Relaxed structures from a DFT study of InCl3 adsorbed on bare Cu(111)

They can include metastable forms and reference structures, such as a clean host or a free molecule. Learned potentials proposed many of the starting structures, and made any amorphous part.

A slab (3 Cl, 64 Cu and 1 In atoms), relaxed in r2SCAN+rVV10 with the first 32 atoms held:
68
Lattice="10.07 0 0 -5.035 8.7209 0 0 0 27" pbc="T T F"
Cu 0 1.454 5
Cu 2.518 1.454 5
Cu 5.035 1.454 5
Cu 7.553 1.454 5
Cu -1.259 3.634 5
Cu 1.259 3.634 5
Cu 3.776 3.634 5
Cu 6.294 3.634 5
Cu -2.518 5.814 5
Cu 0 5.814 5
Cu 2.518 5.814 5
Cu 5.035 5.814 5
Cu -3.776 7.994 5
Cu -1.259 7.994 5
Cu 1.259 7.994 5
Cu 3.776 7.994 5
Cu 1.259 0.727 7.056
Cu 3.776 0.727 7.056
Cu 6.294 0.727 7.056
Cu 8.811 0.727 7.056
Cu 0 2.907 7.056
Cu 2.518 2.907 7.056
Cu 5.035 2.907 7.056
Cu 7.553 2.907 7.056
Cu -1.259 5.087 7.056
Cu 1.259 5.087 7.056
Cu 3.776 5.087 7.056
Cu 6.294 5.087 7.056
Cu -2.518 7.267 7.056
Cu 0 7.267 7.056
Cu 2.518 7.267 7.056
Cu 5.035 7.267 7.056
Cu 2.486 0.018 9.047
Cu 5.001 0.018 9.086
Cu 7.526 0.019 9.088
Cu 10.048 0.015 9.075
Cu 1.232 2.212 9.123
Cu 3.744 2.19 9.091
Cu 6.266 2.214 9.116
Cu 8.786 2.209 9.114
Cu -0.033 4.379 9.132
Cu 2.482 4.384 9.106
Cu 5.021 4.374 9.107
Cu 7.526 4.381 9.116
Cu -1.288 6.546 9.139
Cu 3.728 6.548 9.113
Cu 1.227 6.551 9.106
Cu 6.282 6.555 9.104
Cu -0.029 1.446 11.139
Cu 7.512 1.443 11.111
Cu 2.494 1.491 11.114
Cu 4.99 1.471 11.135
Cu 3.758 3.645 11.1
Cu 4.986 5.846 11.107
Cu -3.841 8.012 11.099
Cu -1.286 8.042 11.113
Cu 1.229 8.05 11.102
Cu 3.744 8.028 11.119
Cu -1.292 3.609 11.151
Cu 1.227 3.611 11.184
Cu 6.227 3.635 11.188
Cu -2.566 5.879 11.205
Cu -0.045 5.882 11.162
Cu 2.523 5.865 11.18
Cl 7.543 4.34 13.015
Cl 1.229 5.114 12.996
In 2.384 0.04 13.247
Cl -2.571 8.696 15.563

A slab (3 Cl, 64 Cu and 1 In atoms), relaxed in r2SCAN+rVV10 with the first 32 atoms held:
68
Lattice="10.07 0 0 -5.035 8.7209 0 0 0 27" pbc="T T F"
Cu 0 1.454 5
Cu 2.518 1.454 5
Cu 5.035 1.454 5
Cu 7.553 1.454 5
Cu -1.259 3.634 5
Cu 1.259 3.634 5
Cu 3.776 3.634 5
Cu 6.294 3.634 5
Cu -2.518 5.814 5
Cu 0 5.814 5
Cu 2.518 5.814 5
Cu 5.035 5.814 5
Cu -3.776 7.994 5
Cu -1.259 7.994 5
Cu 1.259 7.994 5
Cu 3.776 7.994 5
Cu 1.259 0.727 7.056
Cu 3.776 0.727 7.056
Cu 6.294 0.727 7.056
Cu 8.811 0.727 7.056
Cu 0 2.907 7.056
Cu 2.518 2.907 7.056
Cu 5.035 2.907 7.056
Cu 7.553 2.907 7.056
Cu -1.259 5.087 7.056
Cu 1.259 5.087 7.056
Cu 3.776 5.087 7.056
Cu 6.294 5.087 7.056
Cu -2.518 7.267 7.056
Cu 0 7.267 7.056
Cu 2.518 7.267 7.056
Cu 5.035 7.267 7.056
Cu 2.502 0.02 9.14
Cu 5.006 0.021 9.132
Cu 7.509 0.006 9.125
Cu 10.037 0.018 9.081
Cu 1.242 2.189 9.093
Cu 3.746 2.193 9.12
Cu 6.262 2.192 9.111
Cu 8.79 2.196 9.059
Cu -0.03 4.398 9.094
Cu 2.497 4.364 9.107
Cu 4.994 4.369 9.114
Cu 7.528 4.375 9.085
Cu -1.28 6.561 9.109
Cu 1.222 6.562 9.109
Cu 3.746 6.559 9.089
Cu 6.266 6.559 9.087
Cu -0.046 1.44 11.1
Cu 5.045 1.495 11.147
Cu 7.549 1.483 11.127
Cu -1.318 3.654 11.102
Cu 1.216 3.67 11.095
Cu 6.281 3.679 11.113
Cu -2.584 5.822 11.104
Cu 2.508 5.835 11.102
Cu 5.001 5.85 11.125
Cu -3.839 8.003 11.125
Cu 3.754 8.007 11.13
Cu 2.447 1.469 11.202
Cu 3.747 3.694 11.19
Cu -0.04 5.789 11.195
Cu -1.344 8.004 11.161
Cu 1.278 8.035 11.186
Cl 3.83 2.194 13.027
Cl -0.033 7.333 12.996
In -0.082 2.881 13.234
Cl 0.017 2.85 15.55

A slab (3 Cl, 64 Cu and 1 In atoms), relaxed in rev-vdW-DF2 with the first 32 atoms held:
68
Lattice="10.204 0 0 -5.102 8.8369 0 0 0 27.3591" pbc="T T F"
Cu 0 1.473 5.066
Cu 2.551 1.473 5.066
Cu 5.102 1.473 5.066
Cu 7.653 1.473 5.066
Cu -1.276 3.682 5.066
Cu 1.276 3.682 5.066
Cu 3.826 3.682 5.066
Cu 6.378 3.682 5.066
Cu -2.551 5.891 5.066
Cu 0 5.891 5.066
Cu 2.551 5.891 5.066
Cu 5.102 5.891 5.066
Cu -3.826 8.1 5.066
Cu -1.276 8.1 5.066
Cu 1.276 8.1 5.066
Cu 3.826 8.1 5.066
Cu 1.276 0.737 7.15
Cu 3.826 0.737 7.15
Cu 6.378 0.737 7.15
Cu 8.928 0.737 7.15
Cu 0 2.946 7.15
Cu 2.551 2.946 7.15
Cu 5.102 2.946 7.15
Cu 7.653 2.946 7.15
Cu -1.276 5.155 7.15
Cu 1.276 5.155 7.15
Cu 3.826 5.155 7.15
Cu 6.378 5.155 7.15
Cu -2.551 7.364 7.15
Cu 0 7.364 7.15
Cu 2.552 7.364 7.15
Cu 5.102 7.364 7.15
Cu 2.537 0.025 9.222
Cu 5.065 0.007 9.219
Cu 7.634 0.006 9.215
Cu 10.161 0.025 9.22
Cu 1.249 2.223 9.216
Cu 3.786 2.224 9.215
Cu 6.352 2.224 9.194
Cu 8.914 2.223 9.215
Cu -0.019 4.435 9.24
Cu 2.516 4.439 9.242
Cu 5.069 4.446 9.215
Cu 7.628 4.447 9.219
Cu -1.305 6.644 9.216
Cu 1.252 6.636 9.24
Cu 3.801 6.644 9.217
Cu 6.348 6.627 9.223
Cu -1.342 3.682 11.236
Cu 3.821 3.685 11.235
Cu -3.868 8.124 11.184
Cu 1.242 8.158 11.235
Cu -0.057 1.487 11.304
Cu 2.539 1.488 11.31
Cu 5.083 1.502 11.261
Cu 7.607 1.499 11.266
Cu 1.241 3.711 11.296
Cu 6.343 3.684 11.261
Cu -2.6 5.89 11.308
Cu -0.022 5.904 11.288
Cu 2.509 5.906 11.296
Cu 5.083 5.894 11.31
Cu -1.299 8.144 11.308
Cu 3.786 8.143 11.304
Cl 1.307 2.374 13.293
Cl 3.7 6.518 13.293
Cl -1.214 6.592 13.272
In -3.887 8.136 13.85

A slab (3 Cl, 64 Cu and 1 In atoms), relaxed in vdW-DF2 with the first 32 atoms held:
68
Lattice="10.6168 0 0 -5.3084 9.1944 0 0 0 28.4661" pbc="T T F"
Cu 0 1.533 5.271
Cu 2.655 1.533 5.271
Cu 5.308 1.533 5.271
Cu 7.963 1.533 5.271
Cu -1.327 3.831 5.271
Cu 1.327 3.831 5.271
Cu 3.981 3.831 5.271
Cu 6.636 3.831 5.271
Cu -2.655 6.13 5.271
Cu 0 6.13 5.271
Cu 2.655 6.13 5.271
Cu 5.308 6.13 5.271
Cu -3.981 8.428 5.271
Cu -1.327 8.428 5.271
Cu 1.327 8.428 5.271
Cu 3.981 8.428 5.271
Cu 1.327 0.766 7.439
Cu 3.981 0.766 7.439
Cu 6.636 0.766 7.439
Cu 9.289 0.766 7.439
Cu 0 3.065 7.439
Cu 2.655 3.065 7.439
Cu 5.308 3.065 7.439
Cu 7.963 3.065 7.439
Cu -1.327 5.363 7.439
Cu 1.327 5.363 7.439
Cu 3.981 5.363 7.439
Cu 6.636 5.363 7.439
Cu -2.655 7.662 7.439
Cu 0 7.662 7.439
Cu 2.655 7.662 7.439
Cu 5.308 7.662 7.439
Cu 2.639 0.028 9.56
Cu 5.296 0.01 9.565
Cu 10.596 0.012 9.591
Cu -1.324 2.296 9.598
Cu 1.315 2.322 9.64
Cu 3.944 2.291 9.6
Cu 6.62 2.307 9.565
Cu -0.006 4.608 9.606
Cu 2.636 4.608 9.604
Cu 5.296 4.634 9.6
Cu 7.948 4.603 9.565
Cu -1.319 6.891 9.586
Cu 1.315 6.896 9.606
Cu 3.955 6.894 9.64
Cu 6.603 6.895 9.561
Cu 2.658 9.193 9.598
Cu -3.958 8.415 11.602
Cu 5.315 1.538 11.734
Cu 7.933 1.55 11.746
Cu -1.395 3.825 11.696
Cu 1.301 3.81 11.741
Cu 4.021 3.808 11.68
Cu 6.634 3.822 11.734
Cu -2.669 6.131 11.716
Cu 2.66 6.163 11.741
Cu -1.336 8.44 11.716
Cu 1.299 8.49 11.695
Cu -0.057 1.543 11.769
Cu 2.696 1.543 11.809
Cu 5.32 6.088 11.809
Cu -0.094 6.184 11.78
Cu 3.944 8.472 11.769
Cl 1.282 5.389 13.681
Cl 1.532 1.392 13.98
Cl 4.87 7.172 13.98
In -2.923 7.818 14.544

The free adsorbate (3 Cl and 1 In atoms), relaxed in rev-vdW-DF2:
4
pbc="F F F"
In 0 0 0
Cl 0.507 -2.255 0.144
Cl -2.074 0.673 -0.781
Cl 1.568 1.582 0.637

The free adsorbate (3 Cl and 1 In atoms), relaxed in vdW-DF2:
4
pbc="F F F"
In 0.002 0 -0.004
Cl 0.517 -2.3 0.148
Cl -2.116 0.687 -0.795
Cl 1.598 1.613 0.651

A slab (3 Cl, 64 Cu and 1 In atoms), relaxed in rev-vdW-DF2 with the first 32 atoms held:
68
Lattice="10.204 0 0 -5.102 8.8369 0 0 0 27.3591" pbc="T T F"
Cu 0 1.473 5.066
Cu 2.551 1.473 5.066
Cu 5.102 1.473 5.066
Cu 7.653 1.473 5.066
Cu -1.276 3.682 5.066
Cu 1.276 3.682 5.066
Cu 3.826 3.682 5.066
Cu 6.378 3.682 5.066
Cu -2.551 5.891 5.066
Cu 0 5.891 5.066
Cu 2.551 5.891 5.066
Cu 5.102 5.891 5.066
Cu -3.826 8.1 5.066
Cu -1.276 8.1 5.066
Cu 1.276 8.1 5.066
Cu 3.826 8.1 5.066
Cu 1.276 0.737 7.15
Cu 3.826 0.737 7.15
Cu 6.378 0.737 7.15
Cu 8.928 0.737 7.15
Cu 0 2.946 7.15
Cu 2.551 2.946 7.15
Cu 5.102 2.946 7.15
Cu 7.653 2.946 7.15
Cu -1.276 5.155 7.15
Cu 1.276 5.155 7.15
Cu 3.826 5.155 7.15
Cu 6.378 5.155 7.15
Cu -2.551 7.364 7.15
Cu 0 7.364 7.15
Cu 2.552 7.364 7.15
Cu 5.102 7.364 7.15
Cu 2.522 0.017 9.169
Cu 5.072 0.017 9.203
Cu 7.631 0.016 9.204
Cu 10.186 0.013 9.194
Cu 1.253 2.24 9.242
Cu 3.797 2.217 9.21
Cu 6.354 2.243 9.233
Cu 8.906 2.236 9.23
Cu -0.03 4.435 9.25
Cu 2.518 4.44 9.225
Cu 5.092 4.43 9.224
Cu 7.629 4.437 9.234
Cu -3.835 6.641 9.223
Cu 1.248 6.635 9.224
Cu 3.78 6.633 9.231
Cu -1.3 6.63 9.255
Cu 3.815 3.69 11.245
Cu 1.252 8.153 11.246
Cu -0.027 1.462 11.283
Cu 2.534 1.507 11.264
Cu 5.064 1.487 11.28
Cu 7.617 1.459 11.256
Cu -1.302 3.652 11.293
Cu 1.249 3.651 11.327
Cu 6.313 3.678 11.333
Cu 2.564 5.941 11.326
Cu 5.057 5.921 11.254
Cu -2.594 5.955 11.343
Cu -0.042 5.958 11.304
Cu -3.887 8.115 11.251
Cu -1.294 8.144 11.257
Cu 3.799 8.131 11.267
Cl 7.652 4.405 13.171
Cl 1.244 5.174 13.151
In 2.431 0.037 13.438
Cl -2.52 8.772 15.776

A slab (3 Cl, 64 Cu and 1 In atoms), relaxed in vdW-DF2 with the first 32 atoms held:
68
Lattice="10.6168 0 0 -5.3084 9.1944 0 0 0 28.4661" pbc="T T F"
Cu 0 1.533 5.271
Cu 2.655 1.533 5.271
Cu 5.308 1.533 5.271
Cu 7.963 1.533 5.271
Cu -1.327 3.831 5.271
Cu 1.327 3.831 5.271
Cu 3.981 3.831 5.271
Cu 6.636 3.831 5.271
Cu -2.655 6.13 5.271
Cu 0 6.13 5.271
Cu 2.655 6.13 5.271
Cu 5.308 6.13 5.271
Cu -3.981 8.428 5.271
Cu -1.327 8.428 5.271
Cu 1.327 8.428 5.271
Cu 3.981 8.428 5.271
Cu 1.327 0.766 7.439
Cu 3.981 0.766 7.439
Cu 6.636 0.766 7.439
Cu 9.289 0.766 7.439
Cu 0 3.065 7.439
Cu 2.655 3.065 7.439
Cu 5.308 3.065 7.439
Cu 7.963 3.065 7.439
Cu -1.327 5.363 7.439
Cu 1.327 5.363 7.439
Cu 3.981 5.363 7.439
Cu 6.636 5.363 7.439
Cu -2.655 7.662 7.439
Cu 0 7.662 7.439
Cu 2.655 7.662 7.439
Cu 5.308 7.662 7.439
Cu 2.631 0.013 9.544
Cu 5.285 0.013 9.564
Cu 7.95 0.01 9.559
Cu 10.612 0.003 9.56
Cu 1.315 2.329 9.616
Cu 3.956 2.297 9.573
Cu 6.623 2.336 9.601
Cu 9.271 2.323 9.593
Cu -0.023 4.61 9.636
Cu 2.622 4.617 9.603
Cu 5.312 4.604 9.59
Cu 7.946 4.612 9.608
Cu -3.976 6.907 9.596
Cu -1.342 6.887 9.629
Cu 1.309 6.894 9.596
Cu 3.935 6.889 9.596
Cu -0.027 1.506 11.72
Cu 5.287 1.538 11.728
Cu 7.935 1.496 11.701
Cu 2.66 1.558 11.731
Cu -1.337 3.761 11.738
Cu 3.99 3.825 11.688
Cu 5.271 6.154 11.696
Cu -4.044 8.433 11.729
Cu -1.324 8.473 11.712
Cu 1.32 8.486 11.687
Cu 3.965 8.452 11.72
Cu 1.313 3.748 11.789
Cu 6.559 3.8 11.796
Cu -2.69 6.212 11.785
Cu -0.045 6.221 11.753
Cu 2.709 6.191 11.788
Cl -2.635 4.595 13.688
Cl 1.297 5.366 13.656
In 2.506 0.009 14.043
Cl -2.296 9.19 16.405
